Relaxed crystal structures

NiCoO(PO4) (C2/c), relaxed in r2SCAN+U:
{"group": "C2/c", "cell": {"a": 7.627, "b": 7.463, "c": 7.18, "beta": 124.27}, "sites": [["Ni", "4a", 0, 0, 0], ["Co", "4c", 0.25, 0.25, 0], ["P", "4e", 0, 0.3763, 0.25], ["O", "4e", 0, 0.8624, 0.25], ["O", "8f", 0.6926, 0.0004, 0.8975], ["O", "8f", 0.9439, 0.7435, 0.8819]]}
